Relaxed structures from a DFT study of these cases:
- an O vacancy near the interface of amorphous SiO2 on amorphous InGaZnO4
- an O vacancy with added 2 F near the interface of amorphous SiO2 on amorphous InGaZnO4

They can include metastable forms and reference structures, such as a clean host or a free molecule. Learned potentials proposed many of the starting structures, and made any amorphous part.

A periodic cell (F2Ga20In20O149Si35Zn20), relaxed in HSE06:
246
Lattice="11 0 0 0 11 0 0 0 26.3236" pbc="T T T"
O 4.783 10.322 0.041
Si 9.325 10.069 0.095
O 7.635 9.967 0.191
O 9.776 0.54 0.403
O 6.734 1.892 0.422
O 1.56 7.496 0.545
Zn 8.865 2.143 0.573
O 4.662 3.757 0.566
Zn 0.455 5.795 0.592
O 2.161 2.521 0.731
Ga 6.296 0.154 0.755
O 2.166 10.478 0.83
In 5.414 5.797 0.919
O 9.55 6.029 0.996
O 6.684 7.437 1.105
O 10.011 9.036 1.166
In 8.652 7.575 1.897
Zn 3.003 3.893 1.979
Ga 0.902 8.706 1.955
In 1.915 1.017 2.209
O 9.085 3.187 2.182
O 1.055 4.743 2.213
O 6.064 10.79 2.52
O 4.329 5.415 2.675
Zn 4.604 9.406 2.738
Ga 10.716 3.591 2.875
O 2.693 8.471 2.868
O 10.916 7.51 3.137
O 0.746 10.272 3.13
O 6.011 2.843 3.188
O 0.473 2.003 3.366
Zn 7.867 2.442 3.432
O 3.151 2.548 3.434
O 3.512 10.945 3.37
O 8.15 8.513 3.646
Zn 3.674 7.001 3.744
Ga 5.558 4.511 3.8
O 7.017 5.618 3.92
Zn 0.756 5.933 3.935
Zn 7.389 10.26 3.945
In 5.029 1.227 4.025
Ga 2.229 9.862 4.183
O 8.572 0.813 4.268
O 5.155 8.233 4.26
O 10.367 4.49 4.51
In 10.662 0.582 4.691
In 9.878 8.234 4.849
O 2.413 6.161 4.937
Zn 6.84 7.384 4.892
Ga 2.561 2.24 5.162
In 8.425 4.904 5.333
O 6.156 10.975 5.33
O 1.776 0.59 5.411
O 4.752 4.612 5.458
O 7.279 3.18 5.581
O 2.718 9.022 5.716
O 10.833 9.789 5.765
O 4.252 1.928 5.916
O 8.608 6.874 5.871
Zn 5.032 9.306 5.978
O 0.177 7.009 6.082
F 8.245 9.527 6.101
O 1.851 3.58 6.242
In 7.895 1.281 6.336
O 10.071 1.8 6.332
Zn 10.864 3.603 6.348
Ga 3.138 4.994 6.304
Ga 1.897 7.53 6.442
Ga 5.629 3.559 6.745
O 6.202 7.935 6.963
In 2.07 10.526 7.247
O 9.445 4.722 7.28
O 2.967 6.414 7.444
Ga 9.982 6.555 7.457
Ga 4.537 1.001 7.648
O 6.132 1.905 7.607
O 4.265 10.178 7.574
O 6.572 4.916 7.711
Zn 10.538 9.433 7.676
Ga 7.591 8.83 7.782
O 3.969 3.936 7.908
F 7.75 10.843 8.014
O 1.489 8.639 8.108
O 2.784 1.285 8.211
O 9.258 8.133 8.241
Zn 10.365 1.611 8.36
O 8.508 2.232 8.445
Zn 5.698 6.655 8.411
Ga 2.406 3.037 8.494
O 0.364 10.98 8.48
Ga 7.955 4.018 8.601
O 0.568 3.244 8.75
O 0.331 6.159 8.765
Ga 6.875 1.434 9.379
In 2.252 6.993 9.377
O 4.321 7.661 9.502
O 6.898 8.992 9.538
O 5.083 0.692 9.675
Ga 10.768 4.673 9.652
In 4.816 9.614 9.702
Zn 4.867 4.112 9.829
O 6.645 3.269 9.932
O 8.934 4.907 9.912
Zn 0.984 9.752 10.102
O 3.16 3.032 10.274
O 6.244 6.082 10.438
O 3.445 5.587 10.558
O 2.892 10.135 10.755
O 7.683 0.691 10.866
In 8.349 9.64 10.869
O 10.295 10.357 10.857
In 3.205 1.132 11.01
O 1.386 8.017 11.084
Ga 7.911 5.833 11.205
O 0.522 4.977 11.315
Ga 4.741 6.731 11.316
O 9.77 2.519 11.43
Zn 2.362 4.294 11.522
O 8.964 7.267 11.655
In 7.734 2.653 11.796
Ga 10.578 0.909 11.851
O 1.297 1.562 11.974
O 4.755 8.477 12.068
In 0.132 6.909 12.335
O 5.723 2.493 12.358
Zn 10.554 3.849 12.618
O 7.604 4.631 12.568
In 2.715 8.908 12.749
O 7.564 9.465 12.783
O 3.623 1.13 13.084
O 4.561 5.697 13.068
O 9.941 0.043 13.416
O 2.194 6.855 13.381
O 2.448 4.168 13.455
Zn 8.507 7.891 13.524
Ga 5.766 9.191 13.531
Si 5.135 1.536 13.555
O 5.941 0.125 13.668
Zn 7.92 0.199 13.672
O 10.249 5.505 13.654
O 10.396 8.38 13.679
O 1.372 10.11 13.757
In 5.972 4.224 13.888
Si 3.117 5.614 13.895
In 1.911 2.054 13.985
O 8.236 2.089 13.987
O 10.865 2.676 14.131
Si 10.836 9.865 14.144
O 6.681 7.778 14.422
O 4.099 9.216 14.522
O 5.146 2.543 14.788
Si 9.474 2.53 14.96
Si 9.768 5.441 15.195
O 8.668 6.63 15.425
O 9.101 4.009 15.521
O 6.359 5.316 15.512
O 3.419 5.634 15.482
Si 7.023 6.733 15.631
O 10.355 10.003 15.701
O 2.119 1.995 15.956
O 0.041 5.667 16.144
Si 4.074 9.692 16.087
O 9.728 1.527 16.196
O 5.39 10.601 16.293
O 2.758 10.508 16.51
O 7.901 10.763 16.506
Si 9.506 10.994 16.652
Si 3.599 5.117 17.012
Si 2.481 0.995 17.132
O 4.402 3.742 17.072
O 6.671 7.39 17.058
O 4.244 8.456 17.095
Si 6.516 0.189 17.266
O 6.318 1.787 17.419
O 2.103 4.955 17.632
Si 0.585 5.502 17.641
Si 4.964 2.527 17.946
Si 5.277 7.496 17.876
O 3.792 1.418 18.001
O 4.462 6.114 17.959
O 1.284 0.925 18.212
O 9.95 10.751 18.175
O 0.557 6.988 18.29
O 10.608 4.532 18.497
O 6.457 10.538 18.746
Si 10.941 0.697 19.042
O 10.101 2.056 19.285
O 5.741 8.076 19.323
O 5.339 3.086 19.426
O 2.589 8.102 19.606
Si 1.147 7.375 19.727
Si 10.353 3.564 19.764
Si 5.86 9.598 19.905
O 4.333 9.951 20.331
O 0.294 0.018 20.455
O 3.119 3.995 20.477
O 0.161 8.388 20.506
O 1.346 6.023 20.575
O 0.654 3.518 20.707
Si 4.702 3.837 20.684
O 9.112 4.085 20.685
O 5.261 5.348 20.875
Si 3.325 8.815 20.865
Si 1.772 4.576 21.117
Si 0.61 9.715 21.333
O 6.713 9.763 21.257
O 4.05 7.651 21.74
O 2.178 9.566 21.718
O 4.98 2.996 22.034
Si 5.012 6.399 22.074
Si 8.827 3.95 22.27
O 6.475 6.95 22.427
O 7.554 3.01 22.541
O 1.911 4.741 22.711
O 10.826 9.812 22.719
O 8.9 8.027 22.831
Si 6.755 10.351 22.781
O 6.079 0.816 22.88
Si 6.122 2.412 23.005
O 10.163 3.423 23.005
O 8.54 5.4 22.985
O 8.336 10.591 23.085
Si 7.86 6.866 23.207
O 4.366 5.569 23.335
Si 9.432 9.46 23.403
O 6.107 9.351 23.847
Si 2.919 5.078 23.911
O 5.796 2.868 24.527
Si 10.578 3.455 24.572
O 0.746 2.372 24.826
O 2.97 3.714 24.799
O 2.376 6.363 24.751
O 7.597 6.902 24.814
O 9.68 9.398 24.988
O 3.002 0.943 25.123
O 2.844 9.101 25.104
O 10.901 4.944 25.167
O 9.148 3.188 25.326
Si 2.253 2.382 25.437
In 8.71 5.272 25.643
In 6.212 8.447 25.639
Si 2.761 7.594 25.737
Si 3.182 10.501 25.902
Si 5.964 3.206 26.098
O 4.314 7.293 26.214
O 6.89 4.544 26.318
